Relaxed structures from a DFT study of Cl on O's site in amorphous In-Ga-Zn oxide (In:Ga:Zn = 2:3:1)

They can include metastable forms and reference structures, such as a clean host or a free molecule. Learned potentials proposed many of the starting structures, and made any amorphous part.

A periodic cell (ClGa36In24O101Zn12, charge +1), relaxed in r2SCAN:
174
Lattice="12.9819 0 0 0 12.9819 0 0 0 12.9819" pbc="T T T"
O 10.495 10.759 0.011
O 0.371 9.515 0.144
Ga 8.65 4.749 0.303
Ga 2.861 3.212 0.554
O 2.258 12.059 0.614
O 7.162 3.757 0.808
O 3.576 9.013 0.757
O 7.074 10.832 0.884
O 6.603 7.931 1.036
Ga 8.875 10.562 1.007
In 1.093 0.813 1.092
O 12.873 2.587 1.058
O 11.827 7.092 1.179
In 11.464 9.152 1.211
O 4.408 4.08 1.273
O 10.112 4.212 1.301
O 1.883 4.699 1.335
Ga 3.445 5.714 1.34
In 6.797 12.892 1.292
O 9.351 8.79 1.408
Ga 0.452 6.07 1.462
In 3.908 11.02 1.457
Zn 1.713 9.065 1.552
Ga 4.989 8.287 1.8
O 10.378 1.094 1.922
O 2.791 1.872 1.938
Ga 5.945 3.859 2.211
O 1.612 7.291 2.158
O 4.894 12.664 2.17
Ga 7.995 7.839 2.252
Ga 9.818 2.785 2.434
O 8.469 6.075 2.547
O 4.322 6.766 2.538
In 10.604 6.134 2.592
O 9.741 11.158 2.6
Ga 12.729 3.335 2.683
O 12.525 5.153 2.792
Ga 4.188 1.19 2.924
O 5.057 9.765 2.885
O 12.65 9.867 2.931
O 7.981 0.348 3.033
O 5.721 2.219 3.08
O 2.502 10.365 3.069
O 0.791 12.967 3.093
Ga 9.787 12.869 3.181
O 8.306 3.11 3.465
Ga 0.907 11.169 3.494
O 6.155 4.985 3.621
O 11.177 2.997 3.716
O 7.936 8.77 3.838
O 10.783 7.921 3.902
O 0.935 2.845 4.005
Zn 1.635 7.131 4.037
Ga 7.162 1.607 4.118
Ga 7.975 4.887 4.12
Zn 9.45 9.926 4.074
Ga 1.533 1.154 4.354
O 2.467 5.437 4.397
Ga 3.991 9.789 4.385
In 4.47 6.162 4.532
O 3.367 1.005 4.582
O 9.834 5.399 4.614
Ga 12.132 9.027 4.576
O 10.613 0.062 4.827
O 3.298 8.117 4.849
O 6.006 0.198 4.854
Ga 1.323 4.271 5.145
Ga 11.084 4.16 5.159
O 0.413 7.932 5.341
O 0.633 10.934 5.324
O 6.125 7.267 5.378
O 10.918 10.196 5.409
Zn 9.923 7.194 5.499
Ga 7.145 8.805 5.521
O 5.672 10.074 5.523
O 12.649 4.95 5.698
O 8.189 10.743 5.734
Ga 6.657 11.728 5.741
Zn 12.061 12.053 5.748
O 0.862 0.469 5.933
O 7.791 1.861 5.889
O 7.516 4.668 5.992
O 3.178 10.628 6.012
In 9.718 1.257 6.238
In 4.729 0.971 6.337
O 4.666 5.277 6.447
In 2.099 8.645 6.491
Ga 1.912 11.959 6.478
O 10.409 3.18 6.556
O 2.063 3.413 6.568
Ga 6.385 5.968 6.63
O 8.539 8.063 6.596
Ga 7.264 3.172 7.132
In 9.765 10.734 7.133
O 10.873 7.211 7.236
In 12.728 6.413 7.347
O 3.063 0.371 7.413
O 1.834 6.444 7.381
O 5.82 12.237 7.35
O 5.526 2.508 7.491
In 4.757 10.259 7.521
O 9.446 12.78 7.649
In 1.383 1.824 7.697
O 12.272 1.516 7.807
In 3.175 4.832 7.752
O 11.745 11.449 7.815
O 3.685 8.49 8.036
Ga 11.374 3.113 8.137
O 0.735 8.875 8.076
Ga 9.395 7.706 8.247
O 6.687 6.376 8.328
O 6.406 9.234 8.303
O 1.486 11.617 8.255
O 12.272 4.617 8.512
O 8.074 3.577 8.686
Ga 0.118 10.487 8.665
O 9.507 9.546 8.887
In 11.052 0.184 8.978
O 2.915 3.286 9.091
In 2.172 7.544 9.224
O 4.131 11.259 9.239
O 10.368 2.173 9.332
Zn 4.753 2.576 9.307
In 5.382 7.66 9.329
Zn 5.72 12.546 9.311
Ga 2.748 12.72 9.285
Zn 7.572 9.868 9.597
O 1.545 1.16 9.68
O 3.75 6.136 9.66
O 9.159 6.65 9.733
O 0.183 6.81 9.691
In 7.479 5.172 9.843
O 4.393 0.786 10.092
Ga 12.654 5.086 10.275
O 7.048 11.646 10.381
O 5.635 3.867 10.55
O 12.545 10.36 10.463
O 10.049 12.24 10.625
O 7.8 1.496 10.734
Ga 9.296 2.628 10.696
Ga 2.014 2.732 10.725
Ga 3.684 10.399 10.832
O 2.28 8.919 10.88
O 2.393 11.816 10.949
O 0.364 3.545 10.998
O 6.215 6.468 10.99
O 5.008 9.039 10.983
In 10.194 10.065 10.978
Ga 8.281 12.771 11.112
Ga 4.421 5.213 11.221
In 0.092 8.384 11.265
O 11.213 5.108 11.411
Ga 10.133 6.588 11.352
O 8.076 9.334 11.431
O 8.395 4.038 11.49
O 11.016 8.207 11.498
O 3.188 3.887 11.765
In 6.574 2.713 12.014
O 10.446 2.095 12.072
Zn 3.654 8.033 12.067
Zn 6.408 10.379 12.05
In 0.77 11.345 12.126
In 3.83 0.262 12.162
Cl 1.132 6.352 12.236
Zn 7.28 7.589 12.179
O 4.647 11.286 12.32
O 2.278 1.684 12.382
Zn 11.948 3.248 12.397
O 4.091 6.335 12.694
O 8.842 6.459 12.667
O 12.623 12.868 12.85
In 10.623 0.211 12.95
O 5.645 1.133 12.931
O 8.547 12.787 12.951

A periodic cell (ClGa36In24O101Zn12, charge +1), relaxed in HSE06:
174
Lattice="12.9819 0 0 0 12.9819 0 0 0 12.9819" pbc="T T T"
O 10.496 10.741 0.014
O 0.361 9.524 0.142
Ga 8.663 4.737 0.272
Ga 2.858 3.216 0.559
O 2.251 12.048 0.612
O 7.168 3.757 0.786
O 3.588 9.021 0.761
O 7.086 10.845 0.864
Ga 8.88 10.561 1.008
In 1.113 0.804 1.085
O 12.905 2.579 1.06
O 6.603 7.934 1.06
O 11.814 7.105 1.193
In 11.469 9.156 1.229
O 4.423 4.064 1.266
O 10.095 4.216 1.304
O 1.905 4.726 1.33
Ga 3.487 5.697 1.316
In 6.798 12.885 1.278
O 9.355 8.799 1.428
Ga 0.455 6.093 1.475
Zn 1.723 9.071 1.538
In 3.897 11.029 1.462
Ga 4.987 8.294 1.813
O 10.369 1.105 1.922
O 2.791 1.874 1.936
O 4.893 12.672 2.149
Ga 5.963 3.848 2.2
O 1.552 7.334 2.199
Ga 8 7.849 2.268
Ga 9.815 2.798 2.437
O 4.293 6.776 2.535
O 8.485 6.099 2.582
In 10.606 6.138 2.599
O 9.714 11.172 2.606
Ga 12.737 3.332 2.679
O 12.514 5.143 2.764
Ga 4.189 1.192 2.916
O 5.032 9.774 2.893
O 12.612 9.896 2.948
O 7.971 0.363 3.007
O 5.717 2.222 3.085
O 2.489 10.37 3.065
O 0.809 12.97 3.087
Ga 9.774 12.881 3.173
O 8.296 3.116 3.45
Ga 0.898 11.172 3.491
O 6.153 4.991 3.594
O 11.183 2.999 3.704
O 10.786 7.905 3.921
O 7.928 8.78 3.85
O 0.939 2.847 4.007
Ga 7.156 1.601 4.11
Ga 7.97 4.89 4.112
Zn 1.64 7.134 4.061
Zn 9.429 9.951 4.091
Ga 1.541 1.155 4.348
O 2.462 5.436 4.422
Ga 3.974 9.782 4.395
In 4.465 6.149 4.52
O 3.375 1.01 4.574
O 9.836 5.376 4.622
Ga 12.119 9.025 4.579
O 10.591 0.069 4.822
O 6.024 0.183 4.867
O 3.296 8.116 4.867
Ga 11.091 4.147 5.155
Ga 1.321 4.264 5.154
O 0.629 10.968 5.32
O 6.108 7.253 5.371
O 0.415 7.963 5.354
O 10.908 10.194 5.422
Zn 9.923 7.169 5.508
Ga 7.137 8.78 5.527
O 5.666 10.055 5.537
O 12.646 4.952 5.693
Zn 12.038 12.042 5.743
O 8.185 10.73 5.763
Ga 6.647 11.701 5.75
O 0.875 0.488 5.931
O 7.797 1.877 5.866
O 7.489 4.67 5.973
O 3.166 10.62 6.019
In 9.698 1.255 6.231
In 4.73 0.946 6.329
O 4.645 5.267 6.434
O 10.455 3.139 6.546
In 2.098 8.638 6.505
Ga 1.903 11.961 6.48
O 2.025 3.425 6.603
Ga 6.361 5.962 6.627
O 8.52 8.016 6.601
Ga 7.241 3.174 7.109
In 9.768 10.736 7.143
O 10.889 7.221 7.239
O 5.807 12.213 7.348
O 3.07 0.362 7.402
O 1.816 6.447 7.4
In 12.722 6.39 7.352
O 5.524 2.479 7.466
In 4.747 10.242 7.527
O 9.455 12.778 7.629
In 1.387 1.802 7.685
In 3.163 4.847 7.746
O 11.735 11.446 7.829
O 12.296 1.508 7.871
O 3.678 8.485 8.039
Ga 11.383 3.098 8.146
O 0.761 8.9 8.095
Ga 9.405 7.705 8.24
O 6.63 6.349 8.329
O 6.384 9.227 8.325
O 1.465 11.653 8.256
O 12.245 4.621 8.522
O 8.033 3.585 8.661
Ga 0.122 10.501 8.677
O 9.498 9.542 8.876
In 11.034 0.181 8.971
O 2.963 3.334 9.106
In 2.169 7.557 9.232
O 4.116 11.25 9.236
O 10.336 2.166 9.308
Zn 4.77 2.575 9.291
In 5.377 7.656 9.342
Zn 5.717 12.524 9.307
Ga 2.754 12.722 9.284
Zn 7.574 9.867 9.596
O 1.598 1.194 9.666
O 3.744 6.161 9.674
O 9.153 6.639 9.713
O 0.202 6.812 9.708
In 7.474 5.17 9.827
O 4.408 0.779 10.087
Ga 12.659 5.095 10.275
O 7.054 11.65 10.387
O 12.558 10.361 10.472
O 5.64 3.86 10.567
O 10.046 12.217 10.604
Ga 9.321 2.614 10.712
Ga 2.045 2.753 10.716
O 7.828 1.492 10.759
Ga 3.673 10.4 10.834
O 2.28 8.921 10.887
O 2.385 11.822 10.948
O 0.391 3.563 10.985
O 6.231 6.468 10.979
O 5.004 9.048 10.986
In 10.184 10.055 10.988
Ga 8.296 12.762 11.118
Ga 4.418 5.208 11.208
Ga 10.129 6.584 11.329
In 0.087 8.392 11.269
O 11.222 5.118 11.404
O 11.015 8.201 11.447
O 8.082 9.335 11.429
O 8.412 4.03 11.47
O 3.186 3.897 11.777
In 6.587 2.707 12.006
Zn 6.4 10.386 12.04
In 3.846 0.266 12.144
O 10.496 2.078 12.05
Zn 3.659 8.036 12.071
In 0.77 11.346 12.128
Zn 7.281 7.581 12.192
Cl 1.13 6.383 12.259
O 4.631 11.294 12.32
O 2.307 1.683 12.381
Zn 12 3.228 12.383
O 4.109 6.332 12.68
O 8.847 6.448 12.651
O 5.67 1.121 12.912
O 12.625 12.857 12.866
In 10.636 0.218 12.966
O 8.575 12.784 12.951

A periodic cell (Ga36In24O102Zn12), relaxed in r2SCAN:
174
Lattice="12.9819 0 0 0 12.9819 0 0 0 12.9819" pbc="T T T"
In 10.632 0.179 0.005
O 10.487 10.753 0
O 0.378 9.498 0.188
Ga 8.621 4.745 0.315
Ga 2.867 3.208 0.53
O 2.254 12.03 0.61
O 3.608 9.025 0.741
O 7.088 3.803 0.796
O 7.029 10.832 0.89
Ga 0.362 6.065 1.046
O 6.594 7.91 1.033
Ga 8.839 10.591 0.984
In 1.093 0.792 1.085
O 12.803 2.502 1.091
O 1.764 4.621 1.153
O 11.754 7.202 1.169
O 10.094 4.207 1.286
Ga 3.236 5.78 1.339
In 11.428 9.228 1.251
In 6.782 12.896 1.294
O 4.301 4.157 1.353
O 9.306 8.827 1.408
Zn 1.752 9.025 1.539
In 3.912 11.025 1.458
Ga 4.99 8.281 1.805
O 10.364 1.082 1.948
O 2.797 1.864 1.922
O 1.673 7.148 1.886
Ga 5.875 3.92 2.203
O 4.887 12.672 2.187
Ga 7.986 7.841 2.252
Ga 9.885 2.798 2.451
O 4.306 6.754 2.495
Ga 12.827 3.433 2.627
O 12.568 5.237 2.597
O 8.494 6.086 2.552
In 10.636 6.159 2.587
O 9.723 11.166 2.597
Ga 4.191 1.215 2.924
O 5.048 9.769 2.885
O 12.609 9.93 2.926
O 7.957 0.345 3.035
O 2.474 10.322 3.042
O 5.725 2.253 3.075
O 0.818 12.979 3.098
Ga 9.761 12.87 3.21
O 8.354 3.109 3.477
Ga 0.911 11.181 3.482
O 6.173 5.014 3.621
O 11.257 3.075 3.694
Zn 1.568 7.082 3.818
O 7.905 8.772 3.84
O 10.749 7.965 3.913
O 0.971 2.891 3.991
Ga 7.173 1.634 4.113
Ga 7.997 4.888 4.108
Zn 9.449 9.892 4.053
O 2.448 5.447 4.311
Ga 1.531 1.186 4.357
Ga 3.986 9.776 4.386
In 4.454 6.181 4.496
O 3.37 1.031 4.583
O 9.863 5.401 4.618
Ga 12.125 9.066 4.561
O 3.294 8.093 4.778
O 10.591 0.1 4.852
O 6.019 0.218 4.866
O 0.467 7.965 5.139
Ga 11.117 4.166 5.181
Ga 1.341 4.308 5.156
O 0.611 10.962 5.31
O 6.098 7.287 5.399
O 10.907 10.221 5.407
Zn 9.963 7.176 5.523
Ga 7.15 8.804 5.54
O 5.663 10.078 5.52
O 12.668 4.979 5.728
Ga 6.65 11.73 5.744
Zn 12.043 12.071 5.744
O 8.172 10.723 5.76
O 0.863 0.489 5.935
O 7.816 1.879 5.889
O 7.515 4.675 5.983
O 3.154 10.605 5.992
In 4.715 0.969 6.335
In 9.746 1.311 6.297
O 4.632 5.266 6.405
In 2.074 8.535 6.419
Ga 1.886 11.941 6.477
O 10.492 3.213 6.621
O 2.081 3.424 6.558
Ga 6.352 5.954 6.611
O 8.551 8.031 6.599
Ga 7.255 3.177 7.127
In 9.766 10.744 7.14
O 10.896 7.166 7.271
O 5.802 12.228 7.349
O 3.054 0.353 7.412
O 1.813 6.439 7.357
O 5.517 2.509 7.481
In 12.708 6.281 7.546
In 4.732 10.244 7.505
In 1.4 1.84 7.704
O 9.46 12.788 7.656
In 3.174 4.846 7.768
O 11.747 11.427 7.837
O 12.293 1.519 7.857
O 3.684 8.462 8.003
O 0.739 8.864 8.011
Ga 11.441 3.14 8.247
O 6.617 6.324 8.325
Ga 9.404 7.689 8.252
O 6.396 9.224 8.297
O 1.47 11.598 8.258
O 8.068 3.567 8.678
O 12.403 4.563 8.732
Ga 0.119 10.44 8.688
O 9.503 9.532 8.878
In 11.071 0.172 8.993
O 2.895 3.265 9.074
In 2.162 7.592 9.216
O 4.121 11.236 9.235
O 10.348 2.154 9.333
Zn 4.739 2.568 9.302
In 5.363 7.648 9.318
Zn 5.713 12.525 9.31
Ga 2.735 12.696 9.278
O 3.722 6.121 9.634
Zn 7.574 9.849 9.594
O 1.545 1.14 9.684
O 9.107 6.633 9.727
O 0.25 6.82 9.719
In 7.451 5.153 9.844
O 4.391 0.772 10.084
O 7.051 11.636 10.373
O 5.651 3.868 10.507
O 12.561 10.284 10.486
O 10.054 12.204 10.615
Ga 9.3 2.617 10.714
Ga 2.021 2.693 10.735
Ga 12.84 5.209 10.657
O 7.808 1.472 10.76
Ga 3.676 10.39 10.841
O 2.264 8.901 10.918
O 2.387 11.801 10.946
O 6.166 6.454 11.009
O 5.002 9.032 10.97
In 10.251 10.027 10.957
O 0.42 3.523 11.137
Ga 8.299 12.745 11.113
Ga 4.4 5.207 11.204
Ga 10.117 6.534 11.334
O 11.136 5.014 11.385
O 11.003 8.149 11.416
O 8.066 9.328 11.431
O 8.368 4.011 11.5
In 0.123 8.2 11.45
O 3.302 3.767 11.731
In 6.555 2.715 11.999
Zn 6.405 10.375 12.04
O 10.433 2.04 12.08
Zn 3.66 8.026 12.06
In 0.763 11.29 12.11
In 3.823 0.255 12.155
O 0.565 6.3 12.201
Zn 7.277 7.588 12.168
O 4.649 11.289 12.309
O 2.266 1.644 12.387
Zn 11.931 3.187 12.417
O 3.879 6.295 12.639
O 8.816 6.443 12.65
O 5.639 1.135 12.932
O 12.625 12.816 12.855
O 8.554 12.723 12.963

A periodic cell (Ga36In24O102Zn12), relaxed in HSE06:
174
Lattice="12.9819 0 0 0 12.9819 0 0 0 12.9819" pbc="T T T"
In 10.646 0.185 0.027
O 0.373 9.501 0.178
Ga 8.627 4.732 0.286
Ga 2.869 3.217 0.535
O 2.245 12.018 0.608
O 3.621 9.035 0.744
O 7.084 3.809 0.775
O 7.038 10.846 0.871
Ga 8.846 10.599 0.979
In 1.116 0.784 1.079
O 12.834 2.49 1.095
O 1.775 4.639 1.145
Ga 0.363 6.082 1.055
O 6.595 7.918 1.053
O 11.755 7.221 1.201
O 10.069 4.212 1.294
Ga 3.249 5.784 1.332
In 11.431 9.235 1.251
In 6.78 12.889 1.283
O 4.302 4.16 1.363
O 9.31 8.843 1.428
Zn 1.758 9.027 1.52
In 3.897 11.034 1.462
Ga 4.99 8.292 1.818
O 10.354 1.095 1.949
O 2.801 1.868 1.917
O 1.67 7.158 1.893
Ga 5.881 3.918 2.194
O 4.881 12.681 2.166
Ga 7.992 7.854 2.264
Ga 9.878 2.811 2.458
O 4.294 6.767 2.504
Ga 12.829 3.427 2.626
O 12.55 5.223 2.568
O 8.51 6.114 2.591
In 10.636 6.165 2.596
O 9.701 11.183 2.598
Ga 4.192 1.219 2.916
O 5.022 9.782 2.892
O 12.576 9.958 2.931
O 7.947 0.361 3.01
O 2.456 10.319 3.035
O 0.84 0.002 3.092
O 5.72 2.258 3.076
Ga 9.746 12.883 3.201
O 8.345 3.114 3.471
Ga 0.903 11.185 3.476
O 6.174 5.019 3.604
O 11.26 3.077 3.686
Zn 1.598 7.095 3.825
O 7.896 8.787 3.846
O 10.749 7.953 3.934
O 0.974 2.897 3.993
Ga 7.164 1.632 4.103
Ga 7.994 4.891 4.105
Zn 9.439 9.904 4.054
O 2.449 5.45 4.336
Ga 1.539 1.191 4.352
Ga 3.972 9.771 4.397
In 4.457 6.171 4.494
O 3.379 1.04 4.576
O 9.867 5.38 4.629
Ga 12.114 9.066 4.552
O 10.57 0.108 4.844
O 3.296 8.09 4.797
O 6.035 0.204 4.878
O 0.485 8.007 5.121
Ga 11.123 4.153 5.182
Ga 1.337 4.307 5.166
O 0.604 11.001 5.302
O 6.094 7.277 5.395
O 10.899 10.22 5.412
Zn 9.97 7.151 5.537
Ga 7.149 8.789 5.544
O 5.656 10.061 5.533
O 12.664 4.98 5.729
Zn 12.016 12.06 5.734
O 8.164 10.708 5.785
Ga 6.638 11.704 5.752
O 0.879 0.514 5.936
O 7.814 1.893 5.868
O 7.489 4.678 5.97
O 3.143 10.603 5.995
In 4.714 0.945 6.326
In 9.719 1.306 6.286
O 4.617 5.27 6.406
In 2.069 8.524 6.429
Ga 1.877 11.947 6.477
O 10.534 3.165 6.61
O 2.047 3.439 6.591
Ga 6.338 5.955 6.615
O 8.543 8.002 6.604
Ga 7.227 3.179 7.104
In 9.765 10.736 7.143
O 10.911 7.166 7.282
O 5.789 12.207 7.346
O 3.06 0.346 7.403
O 1.793 6.441 7.373
O 5.51 2.483 7.456
In 4.719 10.229 7.509
In 12.699 6.249 7.568
O 9.467 12.78 7.629
In 1.406 1.824 7.698
In 3.162 4.862 7.766
O 11.733 11.418 7.846
O 12.319 1.504 7.924
O 3.674 8.457 8.004
O 0.764 8.887 8.025
Ga 9.412 7.684 8.249
Ga 11.444 3.116 8.256
O 6.584 6.314 8.33
O 6.372 9.221 8.32
O 1.449 11.63 8.256
O 8.026 3.578 8.651
O 12.371 4.558 8.745
Ga 0.12 10.452 8.693
O 9.496 9.525 8.868
In 11.048 0.164 8.981
O 2.933 3.305 9.085
In 2.158 7.601 9.22
O 4.105 11.228 9.231
O 10.313 2.143 9.311
Zn 4.753 2.568 9.288
In 5.356 7.646 9.328
Zn 5.71 12.503 9.305
Ga 2.738 12.695 9.275
O 3.718 6.141 9.646
Zn 7.575 9.848 9.594
O 1.598 1.17 9.674
O 9.102 6.622 9.713
O 0.261 6.816 9.725
In 7.445 5.147 9.831
O 4.409 0.766 10.08
O 7.056 11.639 10.379
O 5.659 3.862 10.521
O 12.568 10.283 10.49
O 10.049 12.178 10.588
Ga 9.328 2.6 10.736
Ga 2.054 2.711 10.729
Ga 12.84 5.22 10.672
O 7.839 1.464 10.795
Ga 3.665 10.392 10.841
O 2.265 8.896 10.922
O 2.376 11.8 10.943
O 6.172 6.451 11.001
O 4.996 9.04 10.971
In 10.246 10.018 10.96
O 0.452 3.542 11.13
Ga 8.315 12.73 11.12
Ga 4.404 5.209 11.2
Ga 10.114 6.528 11.316
O 11.14 5.02 11.384
O 11.003 8.143 11.383
In 0.115 8.206 11.445
O 8.07 9.328 11.429
O 8.383 4 11.485
O 3.315 3.772 11.742
In 6.567 2.709 11.991
Zn 6.397 10.382 12.031
In 3.841 0.26 12.136
O 10.488 2.018 12.061
Zn 3.667 8.031 12.065
In 0.761 11.291 12.11
O 0.541 6.32 12.212
Zn 7.278 7.581 12.178
O 4.632 11.297 12.306
O 2.294 1.643 12.386
Zn 11.991 3.153 12.404
O 3.891 6.297 12.637
O 8.817 6.432 12.637
O 5.665 1.124 12.914
O 12.627 12.805 12.873
O 10.492 10.736 12.979
O 8.585 12.706 12.966

A periodic cell (ClGa36In24O101Zn12, charge -1), relaxed in r2SCAN:
174
Lattice="12.9819 0 0 0 12.9819 0 0 0 12.9819" pbc="T T T"
O 0.365 9.49 0.044
Ga 8.694 4.715 0.277
Ga 2.872 3.211 0.603
O 3.577 9.019 0.749
O 7.182 3.782 0.847
O 2.027 11.83 0.766
O 7.03 10.821 0.879
O 6.625 7.892 0.965
In 11.443 9.063 0.973
Ga 8.844 10.594 0.977
In 1.156 0.736 1.132
O 12.933 2.482 1.099
O 11.846 7.034 1.163
O 4.422 4.107 1.281
O 10.131 4.167 1.301
O 1.918 4.715 1.348
Ga 3.474 5.754 1.334
In 6.766 12.888 1.296
Ga 0.497 6.069 1.41
O 9.355 8.822 1.372
Zn 1.659 9.109 1.512
In 3.869 11.031 1.452
Ga 5.026 8.308 1.765
O 10.327 1.078 1.917
O 2.811 1.87 1.969
O 1.667 7.303 2.098
Ga 5.955 3.89 2.226
Ga 8.016 7.796 2.172
O 4.854 12.684 2.164
Ga 9.828 2.775 2.466
O 4.378 6.785 2.543
O 8.51 6.062 2.552
In 10.649 6.066 2.595
O 9.689 11.236 2.556
Ga 12.762 3.334 2.668
O 12.587 5.148 2.757
O 12.705 9.885 2.801
O 5.057 9.779 2.858
O 7.917 0.386 3.038
Ga 4.188 1.198 2.978
O 0.773 0.038 3.141
O 5.692 2.272 3.129
O 2.526 10.39 3.141
Ga 9.718 12.909 3.251
O 8.318 3.119 3.502
Ga 0.912 11.208 3.472
O 11.217 3.01 3.695
O 6.183 5.005 3.653
O 7.913 8.788 3.7
O 10.796 7.871 3.859
Zn 9.486 9.857 3.89
O 0.981 2.907 4.002
Zn 1.744 7.145 3.978
Ga 8.014 4.904 4.136
Ga 7.144 1.648 4.15
Ga 1.485 1.204 4.423
Ga 12.162 9.018 4.409
Ga 3.978 9.832 4.374
O 2.566 5.463 4.456
O 3.324 0.998 4.609
O 9.875 5.361 4.63
In 4.567 6.225 4.577
O 10.463 0.152 4.92
O 5.952 0.256 4.86
O 3.376 8.128 4.858
Ga 11.119 4.096 5.208
Ga 1.349 4.325 5.162
O 0.495 8.031 5.182
O 10.914 10.168 5.239
O 0.57 11.089 5.299
O 6.255 7.341 5.373
Ga 7.182 8.939 5.392
Zn 10.051 7.166 5.523
O 5.593 10.129 5.499
O 8.093 10.74 5.536
O 12.664 5 5.667
Ga 6.612 11.772 5.716
Zn 11.875 12.003 5.691
O 7.712 1.92 5.939
O 0.79 0.62 6.016
O 7.537 4.74 6.012
O 3.08 10.66 6.052
In 4.655 1.005 6.355
O 8.714 8.333 6.496
In 2.096 8.625 6.46
Ga 1.811 12.044 6.504
In 9.54 1.2 6.553
O 10.538 3.074 6.578
O 2.117 3.425 6.56
O 4.786 5.493 6.607
Ga 6.533 6.124 6.696
In 9.67 10.408 6.989
Ga 7.139 3.253 7.12
O 1.829 6.473 7.33
O 10.758 6.962 7.322
O 5.775 12.275 7.328
O 3.001 0.423 7.439
O 5.397 2.61 7.45
In 12.695 6.234 7.521
In 4.685 10.301 7.507
O 9.269 12.372 7.543
In 3.185 4.88 7.724
O 11.669 11.294 7.707
In 1.264 1.95 7.773
O 3.72 8.483 8.033
O 0.789 8.929 8.046
O 12.254 1.45 8.221
Ga 11.252 3.038 8.323
O 7.186 6.696 8.28
Ga 9.198 7.568 8.262
O 6.374 9.347 8.301
O 1.382 11.734 8.293
O 12.657 4.372 8.501
Ga 0.09 10.497 8.615
O 9.761 1.697 8.739
O 7.857 3.646 8.71
O 9.449 9.425 8.901
In 10.888 12.919 8.898
O 2.926 3.437 9.152
In 2.176 7.547 9.198
O 4.072 11.314 9.237
Zn 4.744 2.671 9.324
In 5.457 7.734 9.332
Zn 5.714 12.566 9.275
Ga 2.704 12.785 9.286
O 0.173 6.849 9.64
Zn 7.591 9.963 9.572
O 1.623 1.284 9.739
O 3.833 6.211 9.666
O 10.585 3.868 9.842
In 7.622 5.259 9.924
O 9.241 6.697 9.895
O 4.444 0.853 10.046
Ga 12.16 4.903 10.323
Ga 9.319 2.609 10.391
O 12.515 10.375 10.414
O 6.975 11.666 10.411
O 5.618 3.924 10.613
O 9.939 12.105 10.591
O 7.77 1.504 10.685
Ga 1.969 2.856 10.751
O 2.3 8.97 10.846
Ga 3.642 10.453 10.837
O 6.314 6.57 10.926
In 10.147 9.995 10.94
O 5.006 9.12 10.997
O 2.381 11.911 10.994
O 0.276 3.581 11.145
Ga 8.249 12.794 11.092
Ga 4.377 5.215 11.219
In 0.095 8.373 11.157
Ga 10.441 6.468 11.359
O 8.069 9.383 11.439
O 8.399 3.959 11.518
O 11.049 8.271 11.694
O 10.482 1.817 11.761
O 3.137 3.923 11.813
In 6.652 2.744 12.006
Zn 3.645 8.056 12.044
Zn 6.357 10.376 12.044
In 3.922 0.369 12.067
Zn 7.486 7.594 12.125
In 0.704 11.365 12.086
Cl 1.171 6.38 12.19
Zn 12.129 2.578 12.296
O 4.594 11.368 12.346
O 2.315 1.674 12.429
O 9.014 6.408 12.646
O 12.622 0.011 12.747
O 4.138 6.361 12.68
O 5.676 1.192 12.945
O 8.485 12.773 12.942
In 10.574 0.096 12.967
O 10.478 10.803 12.969
